Relaxed structures from a DFT study of these cases:
- an O vacancy with added F near the interface of amorphous SiO2 on amorphous InGaZnO4 (model 2)
- an O vacancy near the interface of amorphous SiO2 on amorphous InGaZnO4 (model 2)

They can include metastable forms and reference structures, such as a clean host or a free molecule. Learned potentials proposed many of the starting structures, and made any amorphous part.

A periodic cell (FGa20In20O149Si35Zn20, net moment 1 μB), relaxed in r2SCAN:
245
Lattice="11 0 0 0 11 0 0 0 26.7144" pbc="T T T"
In 8.424 5.778 0.07
O 3.537 9.047 0.148
In 10.984 9.037 0.067
Zn 9.015 1.148 0.223
O 6.951 1.437 0.201
O 7.247 3.938 0.539
Zn 10.769 3.496 0.615
O 6.708 6.863 0.717
Zn 5.844 0.08 0.869
O 6.801 9.443 0.88
O 9.738 10.552 1.013
Ga 2.541 10.508 1.106
Zn 2.648 7.553 1.234
O 9.716 7.819 1.289
Zn 2.408 2.525 1.734
O 3.941 6.223 1.658
O 4.23 0.049 1.788
O 9.516 2.391 1.758
O 1.433 9.168 1.808
O 1.059 4.026 2.021
O 9.09 5.345 2.085
O 1.647 0.84 2.164
In 8.477 9.237 2.28
Zn 10.579 0.738 2.434
Zn 10.691 6.596 2.377
In 7.959 3.492 2.557
In 5.706 6.619 2.559
O 3.659 3.336 2.889
O 1.485 6.826 2.934
In 2.839 5.222 3.164
O 7.441 7.617 3.437
Ga 4.564 10.235 3.445
F 6.648 1.999 3.515
O 6.744 5.015 3.614
Ga 1.628 8.583 3.639
O 8.94 10.805 3.586
O 3.537 8.732 3.683
O 6.368 10.193 3.726
In 0.088 3.647 3.829
Ga 8.48 5.989 3.841
O 0.165 1.655 4.206
Zn 4.653 2.359 4.156
Zn 1.914 0.82 4.283
O 9.136 4.064 4.388
O 4.436 6.229 4.4
O 10.048 6.758 4.426
O 3.869 0.584 4.509
O 0.932 10.024 4.617
Ga 7.418 0.443 4.657
Zn 10.155 0.158 5.14
O 1.572 4.662 5.073
Zn 6.841 8.585 5.108
Ga 5.724 5.126 5.321
Ga 3.705 7.683 5.444
O 1.788 7.784 5.537
O 8.672 1.348 5.713
O 4.556 3.633 5.651
O 5.016 8.985 5.947
In 0.223 6.354 6.135
O 6.63 6.717 6.107
O 8.187 9.61 6.08
O 6.196 0.949 6.217
Ga 2.733 3.641 6.179
O 2.337 1.817 6.252
In 9.048 3.277 6.431
O 7.037 4.219 6.393
In 4.332 0.018 6.536
Ga 1.087 9.481 6.466
O 10.99 10.979 6.931
O 3.969 6.65 7.023
O 9.535 5.319 7.122
Zn 6.138 2.706 7.275
Ga 7.722 5.799 7.319
O 2.686 9.88 7.272
Zn 7.898 0.464 7.401
Ga 0.894 1.491 7.425
O 10.902 3.037 7.433
O 10.829 8.333 7.412
Zn 5.545 7.733 7.505
Ga 9.005 8.866 7.535
O 2.768 4.125 7.938
O 8.03 2.324 8.155
O 1.052 6.121 8.19
O 8.172 7.424 8.331
Ga 2.957 5.977 8.381
O 4.431 0.625 8.581
Zn 0.051 4.498 8.719
O 8.381 10.138 8.782
Zn 3.345 2.506 8.875
O 5.391 3.072 9.008
O 5.407 8.763 9.042
O 1.677 1.426 9.091
O 7.181 5.256 9.063
Ga 0.644 7.833 9.218
In 3.518 9.727 9.191
O 2.566 7.748 9.55
Ga 8.602 2.726 9.839
O 4.168 5.769 9.814
Ga 8.704 6.192 9.803
Ga 5.648 4.655 9.923
O 0.516 9.591 10.018
Zn 9.839 10.574 10.025
O 9.959 1.515 10.153
O 9.486 4.406 10.164
O 10.306 7.099 10.228
In 7.018 8.951 10.304
In 5.266 1.344 10.442
Ga 0.693 1.993 10.516
O 1.033 3.822 10.812
O 3.677 2.643 10.855
O 7.354 2.163 11.113
Ga 3.694 7.093 11.133
O 3.491 10.616 11.071
O 7.87 7.129 11.176
O 6.096 10.627 11.325
O 8.732 9.748 11.52
Ga 2.73 3.928 11.653
In 1.564 10.123 11.745
O 5.9 4.745 11.755
Zn 10.569 4.68 11.917
O 5.3 7.875 11.866
O 0.898 1.108 12.1
O 2.976 5.697 12.236
In 9.654 7.954 12.245
O 2.706 8.28 12.281
In 7.645 0.408 12.439
Zn 6.915 3.395 12.681
O 10.777 6.31 12.846
In 6.684 6.42 12.772
In 4.401 9.657 12.762
Zn 1.463 7.055 13.169
O 0.303 9.07 13.306
O 2.582 3.427 13.425
O 6.19 1.833 13.491
O 8.074 4.745 13.539
O 10.337 3.472 13.607
O 8.162 7.589 13.832
O 2.44 10.504 13.805
O 8.997 0.738 13.858
In 0.949 2.107 13.891
O 5.604 10.471 14.209
In 3.465 5.083 14.26
O 5.279 6.224 14.415
Si 1.139 9.861 14.49
Si 9.172 4.104 14.577
Si 5.618 0.991 14.763
O 0.172 0.074 15.013
O 2.169 6.508 15.081
O 4.16 1.542 15.229
Si 9.53 10.992 15.153
O 8.964 9.506 15.342
O 8.3 3.035 15.435
Si 8.169 8.114 15.361
O 4.028 8.24 15.626
O 1.64 2.478 15.737
Si 5.301 7.239 15.714
O 9.856 5.02 15.752
O 6.606 8.146 15.813
O 1.438 8.92 15.762
O 6.6 1.157 16.059
Si 3.167 2.416 16.136
Si 2.521 7.768 16.056
O 3.88 3.988 16.157
O 9.193 0.796 16.506
Si 7.988 1.866 16.499
O 8.88 7.246 16.506
O 5.093 6.224 16.964
Si 9.401 5.84 17.078
Si 4.651 4.745 17.429
O 2.545 7.507 17.637
O 3.177 1.945 17.67
O 5.919 3.891 17.862
O 8.232 5.08 17.903
O 7.982 2.433 18.01
O 10.562 6.162 18.16
O 0.754 0.772 18.406
Si 7.402 3.842 18.517
O 3.635 4.824 18.656
Si 2.025 1.762 18.781
Si 2.574 7.907 19.204
O 1.4 3.177 19.253
O 9.874 9.763 19.256
O 2.989 9.445 19.467
Si 10.858 0.044 19.561
Si 10.854 6.535 19.717
O 1.129 7.519 19.79
O 2.896 1.073 19.967
O 3.648 7.033 20.019
O 7.372 3.877 20.127
Si 3.794 5.44 20.155
O 9.922 1.124 20.35
O 9.684 7.413 20.436
O 0.12 5.131 20.506
Si 2.558 10.6 20.53
Si 9.291 8.978 20.601
O 0.961 10.506 20.634
Si 1.256 3.976 20.654
O 5.249 5.223 20.745
O 2.648 4.727 21.034
O 7.698 9.042 20.957
Si 6.5 4.444 21.372
Si 9.395 0.579 21.794
O 0.987 2.843 21.776
O 9.821 9.966 21.836
O 7.773 0.529 21.9
O 3.19 10.482 21.985
O 7.352 5.479 22.242
Si 7.239 10.002 22.216
O 5.902 3.236 22.261
O 5.647 9.874 22.306
O 10.041 1.506 22.944
Si 4.404 10.608 23.019
Si 0.469 2.248 23.177
O 4.88 1.102 23.386
O 9.625 4.957 23.394
O 8.845 7.385 23.363
Si 8.275 5.864 23.51
Si 5.322 2.627 23.62
O 7.831 9.704 23.705
O 1.387 1.196 24.022
O 3.97 3.373 24.177
O 0.496 3.47 24.221
O 0.93 6.007 24.271
Si 8.876 8.652 24.374
O 3.902 9.916 24.38
Si 10.785 4.877 24.492
O 6.469 2.794 24.769
O 3.204 7.354 24.796
O 10.299 9.187 24.842
O 7.566 5.612 24.911
Si 2.044 6.379 25.386
O 5.58 8.296 25.438
Si 4 8.652 25.371
Si 1.216 1.258 25.65
Si 3.461 3.528 25.704
O 8.165 8.145 25.774
O 2.741 4.96 25.899
O 10.247 4.885 26.044
O 10.795 1.822 26.193
O 2.392 2.353 26.235
O 1.538 10.799 26.263
Si 6.359 2.898 26.388
Si 6.741 8.208 26.528
O 1.291 7.155 26.586
O 4.757 3.194 26.665

A periodic cell (FGa20In20O149Si35Zn20, charge +1), relaxed in r2SCAN:
245
Lattice="11 0 0 0 11 0 0 0 26.7144" pbc="T T T"
In 8.407 5.745 0.049
In 10.99 9.035 0.075
Zn 9.018 1.148 0.227
O 6.956 1.426 0.225
O 3.548 9.045 0.161
Zn 10.775 3.495 0.609
O 7.241 3.921 0.555
O 6.712 6.843 0.726
Zn 5.846 0.055 0.861
O 6.806 9.421 0.892
O 9.741 10.557 1.026
Ga 2.551 10.502 1.111
Zn 2.659 7.551 1.231
O 9.735 7.841 1.327
Zn 2.422 2.519 1.714
O 3.946 6.216 1.663
O 4.24 0.045 1.798
O 9.531 2.395 1.778
O 1.444 9.164 1.82
O 1.064 4.027 2.026
O 9.095 5.342 2.077
O 1.663 0.838 2.178
In 8.48 9.24 2.284
Zn 10.598 0.73 2.429
Zn 10.708 6.585 2.358
In 7.963 3.484 2.56
In 5.715 6.6 2.558
O 3.644 3.324 2.908
O 1.492 6.816 2.939
In 2.838 5.214 3.159
O 7.443 7.606 3.442
F 6.654 2.005 3.535
Ga 4.571 10.228 3.45
O 6.757 5.005 3.615
Ga 1.633 8.574 3.64
O 8.939 10.8 3.596
O 3.542 8.726 3.694
O 6.372 10.186 3.736
In 0.081 3.626 3.808
Ga 8.492 5.986 3.828
O 0.168 1.645 4.209
Zn 4.65 2.348 4.165
Zn 1.923 0.815 4.287
O 9.147 4.052 4.386
O 4.441 6.219 4.393
O 10.059 6.739 4.422
O 3.879 0.572 4.522
O 0.941 10.014 4.619
Ga 7.425 0.431 4.671
Zn 10.159 0.151 5.139
O 1.552 4.647 5.065
Zn 6.846 8.574 5.109
Ga 5.723 5.117 5.321
Ga 3.708 7.674 5.44
O 1.788 7.768 5.539
O 4.543 3.635 5.646
O 8.68 1.344 5.723
O 5.023 8.971 5.949
In 0.215 6.35 6.141
O 6.627 6.705 6.102
O 8.19 9.603 6.077
O 6.204 0.942 6.221
O 2.329 1.818 6.238
Ga 2.722 3.64 6.175
In 9.053 3.274 6.436
O 7.037 4.205 6.382
Ga 1.092 9.474 6.465
In 4.352 10.995 6.542
O 10.994 10.972 6.927
O 3.972 6.633 7.011
O 9.531 5.316 7.087
Zn 6.152 2.696 7.278
Ga 7.725 5.791 7.306
O 2.693 9.87 7.267
Zn 7.92 0.463 7.412
Ga 0.892 1.487 7.418
O 10.909 3.039 7.433
O 10.828 8.327 7.403
Zn 5.546 7.715 7.505
Ga 9.002 8.86 7.537
O 2.756 4.123 7.933
O 8.034 2.322 8.157
O 1.046 6.109 8.177
O 8.175 7.41 8.315
Ga 2.955 5.981 8.374
O 4.435 0.616 8.577
Zn 0.109 4.462 8.761
O 8.38 10.127 8.781
Zn 3.345 2.503 8.867
O 5.384 3.069 8.996
O 7.185 5.242 9.045
O 5.406 8.756 9.031
O 1.683 1.418 9.078
Ga 0.638 7.828 9.213
In 3.518 9.719 9.192
O 2.558 7.739 9.529
Ga 8.605 2.713 9.846
O 4.176 5.772 9.797
Ga 8.704 6.178 9.794
Ga 5.651 4.651 9.912
O 0.504 9.584 10.012
Zn 9.82 10.563 10.047
O 9.967 1.504 10.134
O 9.487 4.394 10.158
O 10.301 7.09 10.213
In 6.997 8.931 10.321
In 5.27 1.347 10.438
Ga 0.699 1.972 10.508
O 3.674 2.633 10.843
O 1.032 3.814 10.775
O 7.349 2.145 11.107
Ga 3.699 7.077 11.132
O 3.479 10.599 11.065
O 7.865 7.11 11.164
O 6.079 10.623 11.305
O 8.708 9.729 11.522
Ga 2.725 3.915 11.646
O 5.908 4.734 11.737
In 1.555 10.107 11.74
Zn 10.561 4.659 11.918
O 5.305 7.874 11.852
O 0.903 1.097 12.093
O 2.985 5.678 12.226
In 9.647 7.938 12.243
O 2.703 8.26 12.264
In 7.6 0.379 12.468
Zn 6.923 3.387 12.675
O 10.782 6.298 12.822
In 6.684 6.404 12.771
In 4.38 9.642 12.769
Zn 1.465 7.039 13.171
O 0.3 9.056 13.288
O 2.561 3.415 13.41
O 6.166 1.841 13.481
O 8.081 4.737 13.52
O 10.336 3.463 13.595
O 8.998 0.726 13.833
O 8.161 7.573 13.82
O 2.441 10.477 13.793
In 0.936 2.091 13.894
O 5.629 10.476 14.171
In 3.454 5.057 14.265
O 5.268 6.206 14.395
Si 1.134 9.843 14.48
Si 9.172 4.098 14.571
Si 5.61 0.989 14.757
O 0.169 0.062 14.99
O 2.164 6.493 15.069
Si 9.524 10.982 15.136
O 4.146 1.513 15.226
O 8.956 9.496 15.316
O 8.296 3.023 15.415
Si 8.165 8.101 15.351
O 4.021 8.226 15.597
O 1.636 2.463 15.731
O 9.851 5.014 15.744
Si 5.292 7.221 15.697
O 1.428 8.9 15.748
O 6.597 8.13 15.787
O 6.598 1.15 16.043
Si 2.518 7.755 16.048
Si 3.16 2.393 16.14
O 3.876 3.965 16.15
O 9.191 0.787 16.485
Si 7.987 1.859 16.488
O 8.875 7.237 16.496
O 5.08 6.207 16.942
Si 9.397 5.832 17.075
Si 4.648 4.729 17.423
O 2.551 7.502 17.627
O 3.169 1.925 17.672
O 5.919 3.877 17.849
O 8.226 5.071 17.893
O 7.985 2.425 17.997
O 10.556 6.155 18.157
O 0.749 0.758 18.415
Si 7.401 3.831 18.511
O 3.634 4.81 18.65
Si 2.022 1.746 18.792
Si 2.577 7.897 19.198
O 1.399 3.163 19.259
O 9.868 9.754 19.269
O 2.989 9.434 19.465
Si 10.856 0.031 19.573
Si 10.853 6.525 19.716
O 1.131 7.505 19.779
O 2.894 1.059 19.976
O 3.653 7.021 20.007
O 7.368 3.859 20.12
Si 3.794 5.429 20.15
O 9.924 1.112 20.368
O 9.687 7.402 20.443
O 0.118 5.121 20.503
Si 2.559 10.583 20.535
Si 9.292 8.966 20.613
O 0.961 10.489 20.642
Si 1.256 3.969 20.655
O 5.248 5.206 20.741
O 2.647 4.721 21.031
O 7.7 9.026 20.977
Si 6.502 4.433 21.366
Si 9.4 0.565 21.811
O 0.988 2.843 21.788
O 7.778 0.514 21.928
O 9.823 9.95 21.853
O 3.191 10.46 21.99
O 7.362 5.471 22.227
Si 7.243 9.986 22.234
O 5.911 3.234 22.274
O 5.651 9.861 22.326
O 10.049 1.492 22.962
Si 4.403 10.598 23.023
Si 0.473 2.241 23.184
O 4.87 1.097 23.387
O 9.625 4.934 23.399
O 8.859 7.363 23.379
Si 8.275 5.844 23.501
Si 5.323 2.617 23.623
O 7.83 9.679 23.727
O 1.395 1.192 24.036
O 3.974 3.369 24.19
O 0.501 3.457 24.24
O 0.928 6.001 24.284
Si 8.882 8.631 24.385
O 3.906 9.914 24.394
Si 10.787 4.866 24.494
O 6.464 2.77 24.785
O 3.202 7.349 24.816
O 7.552 5.584 24.897
O 10.299 9.178 24.86
Si 2.041 6.371 25.397
Si 4.005 8.647 25.377
O 5.584 8.284 25.451
Si 1.217 1.252 25.658
Si 3.463 3.524 25.713
O 8.177 8.11 25.791
O 2.739 4.953 25.917
O 10.244 4.88 26.05
O 10.799 1.815 26.214
O 2.392 2.349 26.256
O 1.536 10.795 26.28
Si 6.352 2.879 26.398
Si 6.748 8.188 26.534
O 1.289 7.145 26.605
O 4.753 3.182 26.684

A periodic cell (FGa20In20O149Si35Zn20, charge +1), relaxed in r2SCAN:
245
Lattice="11 0 0 0 11 0 0 0 26.7144" pbc="T T T"
In 8.403 5.778 0.048
In 10.972 9.059 0.079
Zn 9.01 1.197 0.217
O 6.953 1.463 0.217
O 3.525 9.035 0.17
O 7.232 3.962 0.548
Zn 10.83 3.516 0.6
O 6.709 6.88 0.745
Zn 5.832 0.107 0.864
O 6.783 9.462 0.887
O 9.716 10.593 1.019
Ga 2.524 10.499 1.099
Zn 2.639 7.535 1.247
O 9.721 7.885 1.343
O 3.94 6.202 1.675
O 4.206 0.072 1.767
Zn 2.506 2.496 1.789
O 9.55 2.458 1.764
O 1.422 9.168 1.829
O 1.119 4.01 2.035
O 1.615 0.851 2.142
O 9.081 5.399 2.084
In 8.452 9.286 2.28
Zn 10.56 0.779 2.402
Zn 10.694 6.628 2.376
In 7.973 3.551 2.543
In 5.7 6.645 2.573
O 1.488 6.807 2.949
O 3.66 3.284 3.059
In 2.857 5.201 3.189
F 6.687 2.036 3.364
Ga 4.508 10.257 3.428
O 7.42 7.676 3.459
O 6.76 5.066 3.641
O 8.838 10.884 3.569
Ga 1.596 8.572 3.651
O 3.505 8.74 3.692
In 0.081 3.636 3.788
Ga 8.469 6.052 3.836
O 6.301 10.233 3.757
Zn 1.829 0.795 4.226
O 0.112 1.651 4.225
Zn 4.677 2.324 4.39
O 9.156 4.075 4.377
O 4.439 6.286 4.396
O 10.042 6.79 4.425
O 3.711 0.538 4.48
Ga 7.312 0.582 4.603
O 0.832 9.999 4.618
Zn 10.065 0.125 5.096
O 1.498 4.677 5.097
Zn 6.835 8.671 5.125
Ga 5.701 5.182 5.349
Ga 3.689 7.725 5.443
O 1.766 7.801 5.547
O 8.587 1.371 5.734
O 4.473 3.788 5.719
O 5.907 1.277 5.846
O 4.992 9.038 5.98
In 0.203 6.364 6.139
O 6.618 6.755 6.132
O 8.239 9.606 6.109
Ga 2.675 3.702 6.221
O 2.351 1.863 6.293
In 9.05 3.331 6.417
O 7.029 4.238 6.386
In 4.257 0.069 6.494
Ga 1.024 9.501 6.468
O 10.902 0.028 6.922
O 3.95 6.679 7.013
O 9.509 5.361 7.065
Zn 6.181 2.681 7.256
Ga 7.706 5.805 7.328
O 2.614 9.935 7.275
Ga 0.885 1.5 7.414
O 10.889 3.05 7.442
O 10.817 8.342 7.426
Zn 8.386 0.489 7.482
Zn 5.534 7.755 7.504
Ga 8.984 8.809 7.569
O 2.67 4.156 8.002
O 8.053 2.316 8.152
O 1.038 6.144 8.183
Ga 2.956 6.025 8.39
O 8.143 7.399 8.378
O 4.476 0.603 8.53
Zn 0.247 4.43 8.787
O 8.446 10.104 8.821
Zn 3.352 2.514 8.855
O 5.386 3.066 8.967
O 1.689 1.422 9.071
O 7.225 5.186 9.065
O 5.4 8.738 9.066
Ga 0.642 7.832 9.223
In 3.525 9.725 9.161
O 2.571 7.742 9.537
O 4.212 5.788 9.786
Ga 8.733 6.144 9.817
Ga 8.621 2.724 9.851
Ga 5.665 4.638 9.91
O 0.527 9.583 10.027
O 9.972 1.488 10.12
Zn 9.838 10.535 10.131
O 9.525 4.379 10.179
O 10.308 7.098 10.231
In 5.298 1.336 10.399
In 6.998 8.889 10.351
Ga 0.706 1.954 10.507
O 3.702 2.623 10.831
O 1.057 3.799 10.771
O 3.496 10.599 11.042
O 7.357 2.136 11.099
Ga 3.736 7.077 11.132
O 7.887 7.071 11.188
O 6.088 10.619 11.297
Ga 2.756 3.904 11.64
O 8.699 9.7 11.562
O 5.909 4.72 11.739
In 1.586 10.098 11.743
Zn 10.584 4.641 11.932
O 5.344 7.871 11.86
O 0.905 1.085 12.092
O 3.011 5.67 12.217
In 9.662 7.911 12.265
O 2.744 8.257 12.27
In 7.589 0.366 12.488
Zn 6.934 3.376 12.667
O 10.817 6.28 12.832
In 6.701 6.379 12.787
In 4.409 9.649 12.752
Zn 1.494 7.039 13.168
O 0.326 9.041 13.286
O 2.577 3.406 13.402
O 6.179 1.845 13.495
O 8.094 4.716 13.524
O 10.352 3.453 13.609
O 9.002 0.719 13.837
O 8.184 7.542 13.841
O 2.455 10.479 13.79
In 0.954 2.079 13.893
O 5.654 10.478 14.162
In 3.463 5.05 14.264
O 5.277 6.201 14.399
Si 1.15 9.839 14.478
Si 9.184 4.086 14.581
Si 5.624 0.987 14.765
O 0.179 0.056 14.983
O 2.182 6.491 15.072
Si 9.534 10.974 15.137
O 4.158 1.5 15.239
O 8.973 9.484 15.313
O 8.313 3.013 15.43
Si 8.178 8.091 15.363
O 4.036 8.224 15.607
O 1.651 2.461 15.728
O 9.855 5.015 15.75
Si 5.305 7.217 15.701
O 1.446 8.901 15.748
O 6.608 8.129 15.787
O 6.612 1.14 16.053
Si 3.172 2.388 16.146
O 3.892 3.958 16.149
Si 2.532 7.753 16.053
O 9.203 0.773 16.491
Si 8.001 1.847 16.5
O 8.877 7.235 16.521
O 5.099 6.2 16.945
Si 9.402 5.825 17.087
Si 4.659 4.724 17.426
O 2.558 7.506 17.632
O 3.171 1.927 17.679
O 5.925 3.868 17.861
O 8.234 5.056 17.902
O 7.992 2.411 18.009
O 10.56 6.149 18.169
O 0.748 0.764 18.419
Si 7.407 3.819 18.522
O 3.635 4.814 18.643
Si 2.02 1.752 18.797
Si 2.579 7.904 19.204
O 1.398 3.17 19.261
O 9.863 9.762 19.274
O 2.994 9.44 19.475
Si 10.854 0.037 19.577
Si 10.855 6.532 19.725
O 1.13 7.517 19.781
O 2.891 1.065 19.983
O 3.651 7.023 20.011
O 7.374 3.849 20.132
Si 3.797 5.431 20.144
O 9.926 1.12 20.371
O 9.687 7.41 20.449
O 0.126 5.132 20.517
Si 2.557 10.589 20.543
Si 9.288 8.974 20.62
O 0.959 10.491 20.644
Si 1.26 3.975 20.66
O 5.258 5.211 20.721
O 2.657 4.719 21.03
O 7.695 9.037 20.983
Si 6.499 4.435 21.368
Si 9.398 0.575 21.814
O 0.99 2.849 21.791
O 7.776 0.528 21.926
O 9.819 9.961 21.858
O 3.184 10.472 22.001
O 7.35 5.476 22.232
Si 7.236 10.002 22.236
O 5.887 3.244 22.274
O 5.644 9.88 22.331
O 10.047 1.503 22.964
Si 4.395 10.611 23.036
Si 0.471 2.253 23.188
O 4.861 1.109 23.406
O 9.611 4.95 23.407
O 8.841 7.381 23.381
Si 8.261 5.861 23.505
Si 5.305 2.635 23.63
O 7.821 9.699 23.731
O 1.395 1.208 24.039
O 3.956 3.382 24.199
O 0.492 3.475 24.238
O 0.915 6.018 24.283
Si 8.869 8.648 24.388
O 3.896 9.921 24.404
Si 10.776 4.882 24.496
O 6.448 2.806 24.786
O 3.191 7.353 24.819
O 7.539 5.611 24.903
O 10.289 9.188 24.861
Si 2.025 6.383 25.402
Si 3.99 8.651 25.386
O 5.571 8.294 25.458
Si 1.216 1.262 25.662
Si 3.446 3.534 25.723
O 8.164 8.133 25.798
O 2.714 4.96 25.923
O 10.239 4.895 26.055
O 10.798 1.833 26.208
O 2.393 2.348 26.266
O 1.519 10.792 26.267
Si 6.343 2.916 26.4
Si 6.734 8.217 26.542
O 1.272 7.156 26.608
O 4.741 3.208 26.696

A periodic cell (FGa20In20O149Si35Zn20, charge +1), relaxed in HSE06:
245
Lattice="11 0 0 0 11 0 0 0 26.7144" pbc="T T T"
In 8.354 5.673 0.007
In 0 9.052 0.085
O 3.561 9.068 0.136
Zn 9.011 1.145 0.203
O 6.933 1.397 0.199
Zn 10.756 3.504 0.612
O 7.224 3.884 0.551
O 6.723 6.824 0.719
Zn 5.842 0.011 0.843
O 6.835 9.397 0.896
O 9.751 10.574 1.019
Ga 2.561 10.527 1.108
Zn 2.683 7.576 1.217
O 9.786 7.896 1.374
O 9.5 2.394 1.744
Zn 2.4 2.561 1.715
O 3.967 6.248 1.689
O 4.251 0.029 1.807
O 1.477 9.181 1.814
O 1.03 4.05 2.039
O 9.074 5.354 2.042
O 1.681 0.862 2.173
Zn 10.729 6.571 2.334
In 8.507 9.254 2.285
Zn 10.603 0.762 2.406
In 7.976 3.488 2.563
In 5.739 6.604 2.559
O 3.607 3.354 2.935
O 1.508 6.835 2.94
In 2.857 5.255 3.173
O 7.448 7.611 3.437
F 6.657 2.022 3.537
Ga 4.568 10.247 3.47
O 6.771 5.016 3.613
Ga 1.649 8.592 3.635
O 8.933 10.796 3.6
O 3.548 8.745 3.719
In 0.113 3.647 3.845
Ga 8.502 5.998 3.792
O 6.363 10.191 3.76
O 0.165 1.662 4.18
Zn 4.645 2.368 4.164
Zn 1.923 0.828 4.289
O 9.163 4.049 4.36
O 4.456 6.239 4.401
O 10.071 6.71 4.41
O 3.886 0.589 4.547
O 0.953 10.025 4.616
Ga 7.431 0.418 4.684
Zn 10.17 0.172 5.128
O 1.564 4.678 5.07
Zn 6.848 8.575 5.114
Ga 5.74 5.133 5.316
Ga 3.712 7.689 5.449
O 1.789 7.791 5.54
O 4.558 3.661 5.643
O 8.677 1.345 5.72
O 5.028 8.978 5.966
In 0.225 6.391 6.127
O 6.625 6.704 6.114
O 8.19 9.608 6.081
O 6.21 0.945 6.241
O 2.31 1.868 6.221
Ga 2.739 3.673 6.176
In 9.034 3.273 6.405
O 7.053 4.216 6.379
Ga 1.106 9.501 6.466
In 4.375 10.99 6.557
O 0.02 0.001 6.91
O 3.951 6.665 7.025
O 9.541 5.319 7.074
Zn 6.157 2.713 7.284
Ga 7.735 5.796 7.307
O 2.705 9.889 7.278
Zn 7.921 0.475 7.419
Ga 0.894 1.523 7.411
O 10.877 3.048 7.392
O 10.834 8.359 7.402
Zn 5.537 7.715 7.518
Ga 9.004 8.872 7.54
O 2.776 4.156 7.927
O 8.037 2.337 8.158
O 1.028 6.13 8.16
O 8.193 7.41 8.297
Ga 2.936 6.004 8.385
O 4.43 0.624 8.586
Zn 10.963 4.536 8.65
O 8.38 10.131 8.783
Zn 3.328 2.545 8.893
O 5.385 3.092 9.001
O 7.166 5.279 9.043
O 5.411 8.768 9.043
O 1.661 1.479 9.078
Ga 0.623 7.848 9.219
In 3.528 9.719 9.198
O 2.537 7.748 9.533
Ga 8.602 2.723 9.849
O 4.164 5.796 9.807
Ga 8.677 6.212 9.804
Ga 5.64 4.678 9.915
O 0.484 9.593 10.034
O 9.476 4.416 10.134
Zn 9.803 10.576 10.063
O 9.959 1.519 10.153
O 10.277 7.115 10.21
In 6.979 8.965 10.339
In 5.282 1.376 10.416
Ga 0.688 1.99 10.528
O 3.702 2.656 10.86
O 1.034 3.799 10.867
O 7.346 2.161 11.11
O 3.454 10.572 11.066
Ga 3.68 7.075 11.156
O 7.839 7.143 11.169
O 6.068 10.661 11.29
O 8.679 9.742 11.531
Ga 2.725 3.901 11.69
O 5.93 4.763 11.733
In 1.539 10.107 11.748
Zn 10.565 4.67 11.925
O 5.279 7.888 11.875
O 0.905 1.099 12.107
In 9.622 7.956 12.248
O 2.993 5.668 12.252
O 2.679 8.254 12.271
In 7.572 0.395 12.475
Zn 6.911 3.402 12.684
O 10.757 6.324 12.806
In 6.666 6.425 12.779
In 4.347 9.645 12.771
Zn 1.439 7.047 13.192
O 0.286 9.06 13.292
O 6.169 1.848 13.494
O 2.583 3.416 13.454
O 10.327 3.458 13.609
O 8.069 4.73 13.557
O 8.141 7.579 13.826
O 2.425 10.468 13.794
O 8.954 0.675 13.858
In 0.937 2.107 13.896
O 5.597 10.488 14.151
In 3.447 5.073 14.289
O 5.261 6.212 14.407
Si 1.117 9.845 14.482
Si 9.165 4.082 14.589
Si 5.601 0.991 14.757
O 0.149 0.057 14.991
O 2.158 6.503 15.076
O 4.147 1.524 15.235
Si 9.51 10.952 15.153
O 8.977 9.457 15.35
O 8.308 2.998 15.436
Si 8.152 8.085 15.363
O 4.015 8.227 15.608
O 1.633 2.441 15.735
Si 5.285 7.225 15.708
O 1.422 8.904 15.748
O 9.856 4.992 15.759
O 6.586 8.136 15.796
O 6.591 1.13 16.041
Si 3.155 2.395 16.144
Si 2.512 7.763 16.052
O 3.86 3.971 16.162
O 9.172 0.753 16.502
Si 7.977 1.831 16.495
O 8.833 7.191 16.499
O 5.071 6.207 16.947
Si 9.395 5.809 17.085
Si 4.649 4.728 17.427
O 2.544 7.504 17.627
O 3.171 1.929 17.674
O 5.928 3.881 17.823
O 8.252 5.03 17.917
O 7.959 2.39 18.005
O 10.552 6.165 18.155
O 0.76 0.765 18.425
Si 7.394 3.805 18.508
O 3.658 4.806 18.668
Si 2.032 1.748 18.798
Si 2.58 7.898 19.195
O 1.416 3.162 19.271
O 9.884 9.761 19.268
O 2.992 9.433 19.453
Si 10.87 0.035 19.578
Si 10.858 6.529 19.711
O 1.139 7.502 19.776
O 2.909 1.054 19.972
O 3.658 7.027 20.002
O 7.336 3.837 20.113
Si 3.8 5.439 20.16
O 9.938 1.113 20.369
O 9.702 7.412 20.44
O 0.124 5.125 20.492
Si 2.572 10.579 20.526
Si 9.308 8.973 20.607
O 0.976 10.492 20.642
Si 1.263 3.979 20.658
O 5.247 5.226 20.767
O 2.648 4.738 21.034
O 7.719 9.034 20.97
Si 6.501 4.435 21.363
Si 9.416 0.567 21.809
O 0.993 2.864 21.796
O 9.837 9.956 21.846
O 7.799 0.514 21.933
O 3.215 10.443 21.973
O 7.389 5.468 22.195
Si 7.27 9.986 22.232
O 5.915 3.245 22.279
O 5.679 9.867 22.318
O 10.062 1.496 22.956
Si 4.424 10.595 23.003
Si 0.477 2.255 23.185
O 4.87 1.099 23.362
O 9.635 4.945 23.397
O 8.865 7.36 23.376
Si 8.281 5.845 23.479
Si 5.32 2.614 23.614
O 7.852 9.672 23.725
O 1.398 1.211 24.036
O 3.974 3.362 24.182
O 0.493 3.466 24.243
O 0.937 6.002 24.29
Si 8.893 8.619 24.388
O 3.94 9.909 24.373
Si 10.789 4.877 24.494
O 6.454 2.755 24.779
O 3.218 7.356 24.803
O 7.532 5.572 24.856
O 10.304 9.162 24.877
Si 2.059 6.382 25.389
Si 4.024 8.651 25.364
O 5.6 8.283 25.462
Si 1.22 1.274 25.656
Si 3.466 3.532 25.7
O 8.19 8.083 25.788
O 2.767 4.969 25.902
O 10.228 4.891 26.041
O 10.802 1.827 26.208
O 2.384 2.378 26.251
O 1.549 10.823 26.28
Si 6.336 2.848 26.39
Si 6.768 8.171 26.535
O 1.315 7.155 26.596
O 4.746 3.174 26.674
